Relaxed point defects in HfSSe (P-3m1)

Each is one defect in a periodic cell, named by the atoms that it adds and removes. Nearby atoms may have rearranged, and its site needn't be the most stable one. Unless it was free, the lattice is the bulk crystal's, which may come from another functional.

One S vacancy (Hf18S17Se18, charge +1, atomic moments summing to 0.6 μB), relaxed in r2SCAN+rVV10:
53
Lattice="11.0714 0 0 5.5357 9.5881 0 0 0 12.0918" pbc="T T T"
Hf 11.07 6.405 0.016
Hf 9.235 9.583 0.008
Hf 5.535 3.194 0.096
Hf 7.384 6.4 0.113
Hf 14.755 6.399 0.098
S 3.639 2.151 1.409
S 7.449 2.151 1.398
S 9.213 5.248 1.386
S 12.909 5.273 1.408
S 11.071 8.526 1.426
S 7.302 8.559 1.383
S 14.817 8.576 1.394
S 5.534 5.326 1.488
Se 1.841 1.068 4.46
Se 5.534 1.062 4.458
Se 9.236 1.07 4.457
Se 3.691 4.258 4.472
Se 7.383 4.262 4.471
Se 11.071 4.253 4.462
Se 5.537 7.46 4.473
Se 9.229 7.46 4.452
Se 12.915 7.461 4.455
Hf 7.383 0.003 6.04
Hf 5.537 3.188 6.045
Hf 7.393 6.397 6.044
Hf 11.072 6.393 6.038
Hf 14.756 6.395 6.043
Hf 9.224 9.586 6.044
Hf 11.072 0.004 6.055
Hf 1.845 3.193 6.055
Hf 9.224 3.192 6.054
Se 3.691 2.124 7.635
Se 7.382 2.124 7.635
Se 11.071 2.132 7.639
Se 5.537 5.327 7.618
Se 9.234 5.326 7.633
Se 12.908 5.328 7.631
Se 7.383 8.526 7.636
Se 11.075 8.525 7.622
Se 14.759 8.525 7.63
S 3.8 4.328 10.622
S 7.263 4.332 10.618
S 5.534 7.321 10.616
S 5.528 1.084 10.708
S 9.269 1.096 10.728
S 12.924 7.447 10.709
S 9.222 7.457 10.726
S 1.776 1.117 10.784
S 11.077 4.174 10.793
Hf 2.089 3.338 11.933
Hf 8.989 3.314 11.889
Hf 5.518 9.332 11.874
Hf 12.898 9.578 12.084

One Se vacancy (Hf18S18Se17, charge +2), loosely relaxed in r2SCAN+rVV10:
53
Lattice="11.0714 0 0 5.5357 9.5881 0 0 0 12.0918" pbc="T T T"
Hf 0.002 -0.001 0.005
Hf 3.691 -0.001 0.009
Hf 1.848 3.193 0.006
Hf 5.539 3.191 -0.001
Hf 9.228 3.194 0.007
Hf 7.388 6.391 0
Hf 11.073 6.389 0.001
Hf 12.92 9.587 0.005
S 3.694 2.129 1.418
S 7.383 2.128 1.416
S 11.073 2.128 1.412
S 5.536 5.324 1.405
S 9.229 5.324 1.415
S 12.919 5.325 1.412
S 7.382 8.518 1.416
S 11.075 8.519 1.413
S 14.765 8.518 1.413
Se 3.796 4.319 4.421
Se 7.28 4.334 4.415
Se 5.55 7.324 4.422
Se 1.813 1.096 4.482
Se 5.536 1.103 4.484
Se 9.255 1.08 4.457
Se 11.081 4.207 4.487
Se 9.211 7.44 4.489
Se 12.948 7.434 4.49
Hf 9.045 3.301 5.834
Hf 5.541 9.38 5.825
Hf 2.04 3.305 5.852
Hf 11.074 6.404 6.042
Hf 9.248 9.576 6.033
Hf 12.917 9.586 6.025
Hf 5.549 3.17 6.16
Hf 7.415 6.407 6.189
Hf 14.744 6.409 6.168
Se 7.495 2.144 7.621
Se 3.609 2.152 7.621
Se 9.259 5.219 7.62
Se 12.9 5.238 7.628
Se 11.081 8.523 7.633
Se 7.306 8.602 7.608
Se 14.837 8.61 7.611
Se 5.545 5.327 7.701
S 1.848 1.064 10.687
S 5.538 1.062 10.687
S 9.233 1.067 10.685
S 3.692 4.256 10.687
S 7.385 4.259 10.688
S 11.074 4.254 10.685
S 5.541 7.458 10.686
S 9.228 7.457 10.686
S 12.919 7.456 10.683
Hf 3.691 6.393 12.087

One Hf vacancy (Hf17S18Se18, charge -4), relaxed in r2SCAN+rVV10:
53
Lattice="11.0714 0 0 5.5357 9.5881 0 0 0 12.0918" pbc="T T T"
Hf 7.506 0.004 0.001
Hf 7.312 6.512 0.001
Hf 14.823 6.511 0.003
Hf 11.065 6.398 0.072
S 3.697 2.141 1.418
S 7.366 2.142 1.423
S 5.533 5.319 1.426
S 9.211 5.324 1.367
S 12.925 5.321 1.368
S 11.066 8.541 1.372
S 14.657 8.47 1.449
S 11.068 2.28 1.457
S 7.493 8.462 1.452
Se 1.843 1.064 4.458
Se 5.534 1.068 4.468
Se 9.229 1.067 4.46
Se 3.691 4.262 4.472
Se 7.38 4.265 4.468
Se 11.071 4.257 4.459
Se 5.537 7.463 4.456
Se 9.22 7.464 4.453
Se 12.919 7.464 4.457
Hf 0.001 0.001 6.045
Hf 3.683 -0.001 6.046
Hf 7.385 0.006 6.044
Hf 9.225 3.197 6.049
Hf 12.912 3.193 6.049
Hf 3.694 6.397 6.042
Hf 7.38 6.395 6.041
Hf 11.069 6.397 6.024
Hf 5.535 3.192 6.066
Se 3.686 2.127 7.636
Se 7.386 2.128 7.639
Se 11.068 2.127 7.633
Se 5.536 5.332 7.631
Se 9.223 5.327 7.624
Se 12.915 5.328 7.618
Se 7.379 8.524 7.632
Se 11.071 8.523 7.621
Se 14.762 8.527 7.63
S 1.942 1.124 10.639
S 9.106 1.133 10.636
S 5.532 7.314 10.63
S 5.533 1.054 10.717
S 3.675 4.274 10.717
S 7.389 4.27 10.721
S 11.066 4.276 10.661
S 9.233 7.453 10.665
S 12.903 7.455 10.67
Hf 5.531 3.203 12.015
Hf 3.557 0.008 12.087
Hf 9.286 3.085 12.088
Hf 12.844 3.087 12.084

One Hf vacancy (Hf17S18Se18, charge -3, atomic moments summing to 0.6 μB), relaxed in r2SCAN+rVV10:
53
Lattice="11.0714 0 0 5.5357 9.5881 0 0 0 12.0918" pbc="T T T"
Hf 11.061 6.395 0.048
Hf 7.326 6.489 0.01
Hf 14.8 6.479 0.014
Hf 13.008 9.586 0.006
S 3.699 2.145 1.417
S 7.37 2.141 1.421
S 11.068 2.253 1.413
S 5.531 5.317 1.431
S 9.223 5.326 1.381
S 12.912 5.318 1.386
S 7.472 8.474 1.423
S 11.06 8.532 1.384
S 14.675 8.478 1.417
Se 1.841 1.066 4.456
Se 5.535 1.07 4.469
Se 9.228 1.069 4.46
Se 3.684 4.263 4.469
Se 7.382 4.261 4.466
Se 11.075 4.262 4.454
Se 5.537 7.465 4.455
Se 9.22 7.462 4.466
Se 12.918 7.456 4.459
Hf 0 0.001 6.045
Hf 3.684 0.006 6.048
Hf 7.384 0 6.042
Hf 9.23 3.201 6.042
Hf 12.907 3.193 6.044
Hf 3.698 6.398 6.045
Hf 7.375 6.393 6.047
Hf 11.071 6.389 6.035
Hf 5.531 3.201 6.054
Se 3.685 2.135 7.633
Se 7.386 2.133 7.622
Se 11.068 2.125 7.633
Se 5.532 5.328 7.634
Se 9.22 5.331 7.625
Se 12.921 5.328 7.62
Se 7.378 8.523 7.632
Se 11.068 8.52 7.619
Se 14.763 8.526 7.631
S 1.925 1.117 10.672
S 5.54 1.062 10.705
S 9.128 1.121 10.667
S 3.688 4.276 10.702
S 7.377 4.268 10.708
S 11.069 4.278 10.657
S 5.533 7.342 10.676
S 9.231 7.454 10.668
S 12.901 7.451 10.672
Hf 5.537 3.201 12.041
Hf 3.592 0.011 12.083
Hf 9.273 3.106 12.079
Hf 12.869 3.117 12.074

One interstitial S atom (Hf18S19Se18, charge -2), loosely relaxed in r2SCAN+rVV10:
55
Lattice="11.0714 0 0 5.5357 9.5881 0 0 0 12.0918" pbc="T T T"
Hf 0.118 0.066 0.308
Hf 3.578 0.059 0.28
Hf 1.845 3.068 0.278
S 7.38 2.205 1.166
S 5.603 5.285 1.16
S 9.156 5.286 1.152
S 7.378 8.038 1.346
S 4.113 2.37 1.367
S 10.653 2.367 1.358
S 12.919 5.359 1.409
S 11.103 8.503 1.409
S 14.729 8.5 1.414
S 1.855 1.07 1.809
Se 5.506 1.054 4.481
Se 9.253 1.056 4.491
Se 3.666 4.245 4.488
Se 11.102 4.242 4.49
Se 7.376 4.262 4.462
Se 5.54 7.487 4.487
Se 9.224 7.496 4.487
Se 12.915 7.458 4.463
Se 1.845 1.068 4.701
Hf 7.374 0.007 6.037
Hf 5.526 3.191 6.048
Hf 9.23 3.201 6.049
Hf 3.692 6.39 6.038
Hf 7.387 6.399 6.046
Hf 11.071 6.393 6.034
Hf 3.703 0 6.162
Hf 12.917 3.207 6.166
Hf 16.592 9.579 6.158
Se 7.382 2.125 7.617
Se 5.532 5.329 7.614
Se 9.231 5.332 7.62
Se 3.728 2.153 7.705
Se 11.033 2.152 7.696
Se 12.913 5.369 7.654
Se 7.383 8.482 7.695
Se 11.104 8.499 7.654
Se 14.725 8.505 7.652
S 7.374 4.25 10.332
S 5.47 0.946 10.626
S 9.292 0.95 10.634
S 3.557 4.26 10.625
S 11.203 4.256 10.633
S 12.92 7.458 10.649
S 5.469 7.567 10.63
S 9.292 7.567 10.632
S 1.84 1.061 10.732
Hf 5.536 3.192 11.72
Hf 9.206 3.197 11.725
Hf 7.376 6.364 11.717
Hf 7.383 0.03 12.032
Hf 3.722 6.376 12.027
Hf 11.043 6.371 12.022

One interstitial S atom (Hf18S19Se18, charge -1, atomic moments summing to 0.7 μB), loosely relaxed in r2SCAN+rVV10:
55
Lattice="11.0714 0 0 5.5357 9.5881 0 0 0 12.0918" pbc="T T T"
Hf 1.862 3.136 0.145
Hf 0.1 0.062 0.187
Hf 3.625 0.058 0.166
S 7.359 2.192 1.182
S 5.579 5.271 1.177
S 9.16 5.283 1.194
S 10.696 2.257 1.376
S 4.123 2.351 1.402
S 12.917 5.34 1.394
S 7.321 8.147 1.365
S 11.083 8.512 1.396
S 14.738 8.507 1.379
S 2.087 1.265 1.764
Se 5.507 1.043 4.501
Se 9.243 1.046 4.509
Se 3.664 4.244 4.509
Se 11.087 4.238 4.494
Se 7.376 4.258 4.467
Se 5.526 7.475 4.5
Se 9.22 7.477 4.499
Se 12.908 7.453 4.461
Se 1.825 1.05 4.691
Hf 11.076 6.388 6.044
Hf 5.532 3.187 6.06
Hf 9.22 3.198 6.06
Hf 7.378 6.388 6.057
Hf 14.75 6.391 6.054
Hf 12.906 9.58 6.055
Hf 12.899 3.201 6.163
Hf 9.227 9.572 6.164
Hf 16.575 9.561 6.171
Se 7.379 2.112 7.634
Se 5.518 5.324 7.628
Se 9.228 5.33 7.63
Se 3.715 2.143 7.696
Se 11.027 2.14 7.701
Se 12.909 5.356 7.667
Se 7.377 8.475 7.704
Se 11.093 8.492 7.665
Se 14.72 8.498 7.678
S 7.38 4.255 10.367
S 5.47 0.953 10.607
S 9.281 0.965 10.622
S 3.57 4.261 10.604
S 11.171 4.257 10.636
S 12.904 7.449 10.645
S 9.273 7.548 10.641
S 5.482 7.55 10.622
S 1.846 1.064 10.673
Hf 5.568 3.211 11.712
Hf 9.209 3.195 11.783
Hf 7.375 6.377 11.791
Hf 7.383 0.016 12.026
Hf 3.711 6.393 12.024
Hf 11.046 6.383 12.042

One interstitial Se atom (Hf18S18Se19, charge -2), relaxed in r2SCAN+rVV10:
55
Lattice="11.0714 0 0 5.5357 9.5881 0 0 0 12.0918" pbc="T T T"
Hf 3.605 0.046 0.246
Hf 1.85 3.093 0.247
Hf 0.103 0.054 0.285
S 7.379 2.213 1.108
S 5.616 5.279 1.104
S 9.144 5.28 1.098
S 4.128 2.378 1.313
S 10.648 2.372 1.308
S 7.381 8.027 1.284
S 12.921 5.368 1.387
S 11.112 8.496 1.389
S 14.723 8.491 1.388
Se 1.868 1.069 1.971
Se 5.497 1.05 4.521
Se 9.263 1.052 4.513
Se 3.655 4.242 4.518
Se 11.101 4.24 4.524
Se 7.381 4.268 4.477
Se 5.536 7.502 4.513
Se 9.22 7.501 4.512
Se 12.916 7.461 4.461
Se 1.84 1.071 4.811
Hf 11.082 6.405 6.046
Hf 14.758 6.396 6.05
Hf 7.38 0.003 6.051
Hf 5.529 3.204 6.071
Hf 9.222 3.199 6.073
Hf 7.384 6.402 6.068
Hf 12.91 3.224 6.226
Hf 9.242 9.575 6.22
Hf 16.572 9.573 6.214
Se 7.374 2.114 7.633
Se 5.52 5.34 7.631
Se 9.237 5.337 7.626
Se 3.742 2.158 7.735
Se 11.017 2.16 7.736
Se 12.911 5.391 7.688
Se 7.374 8.47 7.736
Se 11.122 8.496 7.687
Se 14.711 8.494 7.689
S 7.378 4.243 10.271
S 5.47 0.93 10.589
S 9.298 0.933 10.606
S 3.541 4.262 10.585
S 11.219 4.26 10.603
S 12.917 7.452 10.618
S 5.459 7.575 10.598
S 9.307 7.577 10.599
S 1.841 1.061 10.743
Hf 7.377 6.354 11.649
Hf 5.537 3.194 11.651
Hf 9.205 3.196 11.666
Hf 7.383 0.024 12.004
Hf 3.724 6.371 11.996
Hf 11.042 6.366 11.997

One interstitial Se atom (Hf18S18Se19, charge -1, atomic moments summing to 0.7 μB), loosely relaxed in r2SCAN+rVV10:
55
Lattice="11.0714 0 0 5.5357 9.5881 0 0 0 12.0918" pbc="T T T"
Hf 3.652 0.052 0.146
Hf 1.875 3.145 0.133
Hf 0.082 0.046 0.165
S 7.372 2.199 1.155
S 5.596 5.275 1.151
S 9.162 5.284 1.183
S 10.689 2.258 1.349
S 7.317 8.13 1.335
S 4.169 2.382 1.355
S 12.925 5.338 1.392
S 11.088 8.515 1.395
S 14.738 8.503 1.378
Se 2.118 1.259 1.928
Se 12.904 7.453 4.448
Se 5.482 1.038 4.497
Se 9.245 1.037 4.518
Se 3.641 4.232 4.515
Se 11.09 4.226 4.493
Se 7.368 4.256 4.462
Se 5.515 7.491 4.502
Se 9.208 7.493 4.509
Se 1.804 1.044 4.798
Hf 11.073 6.384 6.026
Hf 14.744 6.389 6.041
Hf 12.891 9.582 6.041
Hf 5.523 3.184 6.054
Hf 9.217 3.199 6.055
Hf 7.364 6.389 6.052
Hf 12.886 3.21 6.21
Hf 9.23 9.572 6.209
Hf 16.552 9.551 6.223
Se 7.373 2.111 7.621
Se 5.505 5.318 7.618
Se 9.222 5.335 7.613
Se 11 2.147 7.728
Se 3.719 2.156 7.718
Se 12.902 5.375 7.673
Se 7.373 8.457 7.726
Se 11.099 8.476 7.67
Se 14.685 8.486 7.686
S 7.401 4.263 10.338
S 5.49 0.951 10.583
S 9.278 0.961 10.602
S 3.578 4.274 10.582
S 11.184 4.266 10.624
S 12.908 7.448 10.644
S 5.478 7.547 10.599
S 9.292 7.549 10.626
S 1.852 1.065 10.691
Hf 5.584 3.218 11.671
Hf 9.219 3.196 11.765
Hf 7.383 6.378 11.765
Hf 7.389 0.018 12.018
Hf 3.718 6.389 12.016
Hf 11.051 6.379 12.041

One interstitial Hf atom (Hf19S18Se18, charge +4), loosely relaxed in r2SCAN+rVV10:
55
Lattice="11.0714 0 0 5.5357 9.5881 0 0 0 12.0918" pbc="T T T"
Hf 11.063 6.391 0.012
Hf 5.532 3.199 0.11
S 11.064 2.014 1.357
S 3.664 2.116 1.434
S 7.402 2.113 1.43
S 9.205 5.318 1.406
S 12.929 5.321 1.407
S 5.53 5.357 1.436
S 11.072 8.542 1.401
S 7.277 8.578 1.353
S 14.854 8.581 1.357
Hf 11.065 0.001 2.909
Se 11.075 4.232 4.444
Se 9.2 7.482 4.447
Se 1.825 1.051 4.477
Se 5.535 1.057 4.476
Se 9.257 1.065 4.487
Se 3.683 4.266 4.468
Se 7.397 4.271 4.461
Se 5.549 7.483 4.48
Se 12.931 7.471 4.46
Hf 5.541 3.201 6.048
Hf 11.061 6.387 5.959
Hf 9.222 3.273 6.086
Hf 12.921 3.254 6.077
Hf 14.708 6.349 6.09
Hf 7.449 6.351 6.086
Hf 9.275 9.562 6.092
Hf 12.847 9.565 6.097
Hf 16.593 9.583 6.324
Se 3.678 2.129 7.616
Se 7.401 2.125 7.619
Se 12.883 5.347 7.639
Se 5.539 5.353 7.614
Se 11.075 8.485 7.648
Se 11.073 2.183 7.674
Se 9.255 5.343 7.665
Se 7.423 8.498 7.676
Se 14.72 8.496 7.681
S 1.915 1.112 10.603
S 9.152 1.108 10.598
S 5.529 7.375 10.602
S 5.531 1.115 10.678
S 3.727 4.24 10.685
S 7.34 4.242 10.682
S 11.071 4.23 10.727
S 9.197 7.475 10.722
S 12.939 7.47 10.719
Hf 11.072 0.005 11.666
Hf 3.754 0.039 12.057
Hf 7.316 0.032 12.052
Hf 1.908 3.24 12.065
Hf 9.154 3.233 12.063
Hf 3.687 6.326 12.064
Hf 7.374 6.325 12.068

One interstitial Hf atom (Hf19S18Se18, charge +3, atomic moments summing to 0.6 μB), loosely relaxed in r2SCAN+rVV10:
55
Lattice="11.0714 0 0 5.5357 9.5881 0 0 0 12.0918" pbc="T T T"
Hf 11.063 6.391 0.022
Hf 5.534 3.203 0.105
S 3.667 2.119 1.434
S 7.404 2.118 1.435
S 11.07 2.063 1.391
S 9.201 5.315 1.407
S 12.926 5.319 1.406
S 5.536 5.36 1.44
S 11.067 8.539 1.402
S 7.323 8.564 1.387
S 14.813 8.562 1.393
Hf 11.068 -0.001 2.895
Se 11.073 4.241 4.446
Se 9.198 7.473 4.433
Se 1.86 1.066 4.464
Se 5.533 1.063 4.468
Se 9.216 1.072 4.468
Se 3.683 4.269 4.461
Se 7.397 4.277 4.467
Se 5.541 7.442 4.453
Se 12.932 7.463 4.453
Hf 5.532 3.2 6.036
Hf 11.059 6.397 5.963
Hf 12.92 3.247 6.072
Hf 9.223 3.26 6.086
Hf 7.439 6.366 6.085
Hf 14.715 6.356 6.088
Hf 9.274 9.551 6.082
Hf 12.851 9.56 6.088
Hf 16.596 9.577 6.214
Se 3.681 2.121 7.609
Se 7.393 2.122 7.612
Se 11.074 2.154 7.649
Se 5.541 5.348 7.614
Se 12.877 5.353 7.633
Se 9.252 5.345 7.657
Se 7.407 8.513 7.661
Se 11.074 8.481 7.654
Se 14.734 8.508 7.659
S 1.893 1.102 10.614
S 9.175 1.102 10.619
S 5.534 7.401 10.625
S 5.535 1.113 10.69
S 3.725 4.247 10.692
S 7.347 4.247 10.687
S 11.073 4.239 10.722
S 9.203 7.473 10.715
S 12.931 7.464 10.718
Hf 0.002 0.004 11.789
Hf 3.741 0.033 12.06
Hf 7.332 0.026 12.066
Hf 1.9 3.227 12.061
Hf 9.168 3.222 12.063
Hf 3.686 6.344 12.075
Hf 7.376 6.338 12.067

S in place of one Hf atom (Hf17S19Se18, charge -2), loosely relaxed in r2SCAN+rVV10:
54
Lattice="11.0714 0 0 5.5357 9.5881 0 0 0 12.0918" pbc="T T T"
Hf 1.754 3.02 0.007
Hf 3.613 6.251 0.004
Hf 11.073 6.386 0.007
S 16.353 9.153 0.13
Hf 9.185 9.562 0.106
Hf 7.474 6.423 0.239
S 7.382 2.085 1.331
S 11.226 8.524 1.349
S 14.712 8.526 1.289
S 3.711 2.157 1.443
S 10.99 2.179 1.366
S 9.302 5.234 1.416
S 12.896 5.299 1.425
S 5.487 5.302 1.457
S 7.794 8.357 1.686
Se 1.855 1.075 4.447
Se 9.231 1.071 4.45
Se 3.694 4.275 4.447
Se 5.532 1.077 4.46
Se 7.381 4.274 4.457
Se 11.083 4.271 4.459
Se 5.538 7.474 4.458
Se 9.243 7.469 4.476
Se 12.924 7.471 4.455
Hf 0.011 0.015 6.039
Hf 7.382 0.013 6.041
Hf 1.85 3.193 6.034
Hf 5.524 3.206 6.044
Hf 9.227 3.197 6.035
Hf 3.704 6.391 6.038
Hf 7.403 6.404 6.037
Hf 11.09 6.394 6.046
Hf 3.691 0.01 6.053
Se 3.69 2.14 7.637
Se 11.082 2.142 7.623
Se 7.378 2.151 7.608
Se 5.542 5.34 7.631
Se 9.23 5.329 7.623
Se 12.924 5.325 7.623
Se 7.384 8.531 7.634
Se 11.08 8.533 7.631
Se 14.773 8.529 7.616
S 8.919 1.28 10.394
S 5.431 1.099 10.646
S 11.108 4.262 10.646
S 12.913 7.382 10.617
S 3.678 4.233 10.675
S 7.328 4.399 10.745
S 9.2 7.431 10.735
S 1.878 0.978 10.791
S 5.516 7.523 10.875
Hf 7.362 0.065 11.82
Hf 9.243 3.105 11.96
Hf 5.548 3.198 12.09

S in place of one Hf atom (Hf17S19Se18, charge -1, atomic moments summing to 0.7 μB), loosely relaxed in r2SCAN+rVV10:
54
Lattice="11.0714 0 0 5.5357 9.5881 0 0 0 12.0918" pbc="T T T"
Hf 1.765 3.046 0.009
Hf 5.546 3.201 0
Hf 11.071 6.384 0
S 5.323 9.193 0.007
Hf 9.171 9.571 0.06
Hf 7.477 6.383 0.174
S 14.82 8.544 1.269
S 3.7 2.139 1.425
S 7.358 2.09 1.367
S 11.02 2.171 1.388
S 5.491 5.312 1.427
S 9.277 5.267 1.432
S 12.902 5.314 1.429
S 11.157 8.511 1.381
S 7.58 8.415 1.557
Se 1.856 1.071 4.459
Se 5.541 1.079 4.467
Se 9.231 1.077 4.46
Se 3.697 4.272 4.473
Se 7.39 4.271 4.458
Se 11.08 4.273 4.466
Se 5.549 7.473 4.465
Se 9.236 7.466 4.466
Se 12.926 7.472 4.453
Hf 3.696 0.007 6.048
Hf 7.387 0.013 6.045
Hf 11.079 0.017 6.044
Hf 1.843 3.194 6.045
Hf 9.232 3.205 6.045
Hf 3.704 6.407 6.043
Hf 7.4 6.398 6.042
Hf 11.084 6.403 6.043
Hf 5.542 3.209 6.05
Se 3.698 2.141 7.625
Se 7.387 2.142 7.623
Se 11.073 2.141 7.633
Se 5.541 5.347 7.636
Se 9.237 5.335 7.628
Se 12.924 5.335 7.617
Se 7.385 8.528 7.626
Se 11.083 8.533 7.63
Se 14.772 8.537 7.625
S 9.042 1.15 10.543
S 5.463 1.09 10.646
S 12.906 7.401 10.646
S 3.682 4.236 10.667
S 7.35 4.337 10.729
S 11.081 4.251 10.669
S 9.207 7.424 10.718
S 1.881 1.005 10.752
S 5.509 7.536 10.805
Hf 7.315 0.052 11.915
Hf 9.258 3.102 12.033
Hf 14.671 6.243 12.087

Hf in place of one S atom (Hf19S17Se18, charge +4), relaxed in r2SCAN+rVV10:
54
Lattice="11.0714 0 0 5.5357 9.5881 0 0 0 12.0918" pbc="T T T"
Hf 3.706 0.007 0.004
Hf 7.375 0.004 0.005
Hf 11.08 6.413 0.007
Hf 5.546 3.201 0.093
Hf 7.392 6.409 0.117
Hf 14.768 6.412 0.098
S 3.62 2.139 1.428
S 7.469 2.14 1.426
S 9.252 5.255 1.407
S 12.887 5.271 1.423
S 11.072 8.53 1.418
S 7.325 8.595 1.408
S 14.814 8.606 1.422
S 5.54 5.336 1.485
Hf 11.059 2.107 3.009
Se 1.852 1.07 4.366
Se 5.533 1.058 4.426
Se 9.212 1.056 4.364
Se 3.665 4.24 4.446
Se 11.084 4.245 4.366
Se 12.914 7.449 4.423
Se 9.234 7.455 4.419
Se 7.407 4.24 4.454
Se 5.536 7.481 4.451
Hf 5.527 3.204 6.006
Hf 3.703 6.371 6.002
Hf 7.36 6.374 6
Hf 11.066 6.452 6.016
Hf 9.285 9.539 6.024
Hf 12.837 9.533 6.039
Hf 1.907 3.222 6.144
Hf 9.162 3.215 6.145
Hf 5.529 9.513 6.146
Se 3.694 2.083 7.607
Se 7.38 2.083 7.603
Se 11.078 2.127 7.6
Se 5.536 5.321 7.604
Se 9.259 5.338 7.597
Se 12.886 5.343 7.602
Se 7.413 8.538 7.601
Se 11.066 8.509 7.638
Se 14.728 8.535 7.6
S 1.836 1.089 10.68
S 5.538 1.106 10.721
S 9.236 1.079 10.667
S 11.079 4.246 10.686
S 3.749 4.299 10.709
S 7.318 4.289 10.696
S 5.525 7.398 10.692
S 9.2 7.448 10.727
S 12.948 7.448 10.724
Hf 9.151 3.25 11.937
Hf 5.54 9.511 11.932
Hf 1.934 3.254 11.958

Hf in place of one S atom (Hf19S17Se18, charge +6), relaxed in r2SCAN+rVV10:
54
Lattice="11.0714 0 0 5.5357 9.5881 0 0 0 12.0918" pbc="T T T"
Hf 5.533 3.218 0.127
Hf 7.385 6.43 0.149
Hf 14.754 6.429 0.122
S 7.528 2.197 1.346
S 9.25 5.209 1.344
S 7.251 8.672 1.339
S 14.874 8.671 1.336
S 3.542 2.202 1.357
S 12.888 5.22 1.351
S 11.068 8.554 1.378
S 5.528 5.355 1.503
Hf 11.084 2.05 3.284
Se 1.906 1.031 4.431
Se 9.188 1.022 4.412
Se 11.095 4.235 4.402
Se 5.537 1.02 4.48
Se 3.654 4.209 4.473
Se 7.428 4.212 4.475
Se 12.901 7.443 4.464
Se 5.543 7.489 4.48
Se 9.258 7.451 4.466
Hf 5.536 3.191 6.02
Hf 3.707 6.352 6.008
Hf 7.37 6.352 6.005
Hf 11.071 6.442 6.081
Hf 9.305 9.512 6.122
Hf 12.824 9.507 6.123
Hf 1.934 3.217 6.223
Hf 9.149 3.208 6.214
Hf 5.533 9.474 6.231
Se 11.082 2.114 7.634
Se 5.541 5.308 7.603
Se 9.254 5.327 7.642
Se 12.903 5.337 7.649
Se 3.719 2.076 7.664
Se 7.373 2.073 7.653
Se 7.417 8.497 7.655
Se 11.077 8.479 7.727
Se 14.732 8.498 7.652
S 1.806 1.124 10.647
S 9.248 1.117 10.633
S 3.855 4.386 10.597
S 7.199 4.398 10.601
S 5.537 7.272 10.592
S 5.527 1.153 10.713
S 11.068 4.242 10.656
S 9.175 7.461 10.72
S 12.958 7.456 10.712
Hf 8.992 3.354 11.737
Hf 5.527 9.359 11.709
Hf 2.069 3.358 11.752
Hf 3.701 0.02 12.05
Hf 7.357 0.017 12.04
Hf 11.067 6.435 12.06

Hf in place of one S atom (Hf19S17Se18, charge +5, atomic moments summing to 0.5 μB), relaxed in r2SCAN+rVV10:
54
Lattice="11.0714 0 0 5.5357 9.5881 0 0 0 12.0918" pbc="T T T"
Hf 5.536 3.217 0.105
Hf 7.39 6.435 0.128
Hf 14.754 6.434 0.106
S 3.594 2.181 1.393
S 7.485 2.181 1.382
S 9.242 5.254 1.375
S 12.893 5.27 1.389
S 7.292 8.637 1.373
S 11.07 8.555 1.392
S 14.836 8.641 1.377
S 5.532 5.357 1.481
Hf 11.076 2.065 3.151
Se 1.881 1.038 4.402
Se 9.203 1.029 4.389
Se 11.091 4.228 4.382
Se 9.245 7.441 4.448
Se 12.912 7.432 4.448
Se 5.535 1.031 4.457
Se 3.662 4.214 4.464
Se 7.42 4.217 4.463
Se 5.543 7.475 4.466
Hf 5.537 3.189 6.017
Hf 7.363 6.348 6.008
Hf 3.712 6.351 6.01
Hf 11.07 6.433 6.049
Hf 9.296 9.515 6.076
Hf 12.834 9.51 6.081
Hf 1.92 3.206 6.186
Hf 9.156 3.2 6.181
Hf 5.532 9.482 6.192
Se 3.711 2.072 7.637
Se 7.379 2.066 7.631
Se 11.079 2.109 7.621
Se 5.54 5.303 7.614
Se 9.258 5.321 7.622
Se 12.898 5.329 7.627
Se 7.416 8.505 7.631
Se 14.73 8.507 7.63
Se 11.075 8.482 7.683
S 3.793 4.352 10.643
S 7.259 4.356 10.636
S 5.53 7.351 10.632
S 1.812 1.124 10.674
S 5.53 1.139 10.706
S 9.246 1.114 10.656
S 11.073 4.245 10.685
S 9.19 7.468 10.714
S 12.947 7.465 10.708
Hf 9.05 3.323 11.84
Hf 5.53 9.43 11.824
Hf 2.014 3.325 11.866
Hf 3.703 0.024 12.064
Hf 7.363 0.022 12.056
Hf 11.071 6.436 12.074

Hf in place of one Se atom (Hf19S18Se17, charge +4), loosely relaxed in r2SCAN+rVV10:
54
Lattice="11.0714 0 0 5.5357 9.5881 0 0 0 12.0918" pbc="T T T"
Hf 1.937 3.184 0.097
Hf 9.21 3.181 0.055
Hf 5.568 9.475 0.117
S 3.731 2.028 1.336
S 7.425 2.023 1.306
S 5.567 5.286 1.346
S 9.323 5.309 1.301
S 12.885 5.323 1.315
S 7.472 8.499 1.34
S 11.118 8.457 1.29
S 14.728 8.509 1.325
S 11.097 2.096 1.374
Se 1.82 1.106 4.433
Se 9.162 1.116 4.436
Se 5.501 1.154 4.498
Se 3.71 4.335 4.512
Se 7.287 4.324 4.522
Se 11.033 4.304 4.457
Se 5.503 7.445 4.492
Se 9.143 7.492 4.506
Se 12.908 7.486 4.491
Hf 11.032 0.021 5.891
Hf 9.155 3.272 5.944
Hf 12.935 3.267 5.919
Hf 3.687 0.046 6.044
Hf 11.042 6.471 6.047
Hf 7.334 0.039 6.055
Hf 14.737 6.466 6.136
Hf 5.51 3.233 6.155
Hf 7.361 6.454 6.185
Se 9.234 5.289 7.642
Se 12.834 5.301 7.632
Se 11.029 8.569 7.649
Se 7.263 8.701 7.646
Se 3.532 2.165 7.677
Se 7.441 2.162 7.666
Se 5.492 5.375 7.716
Se 14.779 8.674 7.653
Hf 11.177 1.988 9.077
S 9.38 1.072 10.505
S 11.127 4.056 10.474
S 5.561 1.037 10.584
S 1.818 1.055 10.569
S 7.435 4.204 10.639
S 9.247 7.418 10.572
S 12.964 7.407 10.561
S 3.693 4.2 10.651
S 5.569 7.454 10.656
Hf 11.103 6.408 11.934
Hf 5.569 3.178 12.019
Hf 3.74 6.335 12.011
Hf 7.395 6.333 12.003
Hf 9.322 9.506 11.991
Hf 12.883 9.506 11.958
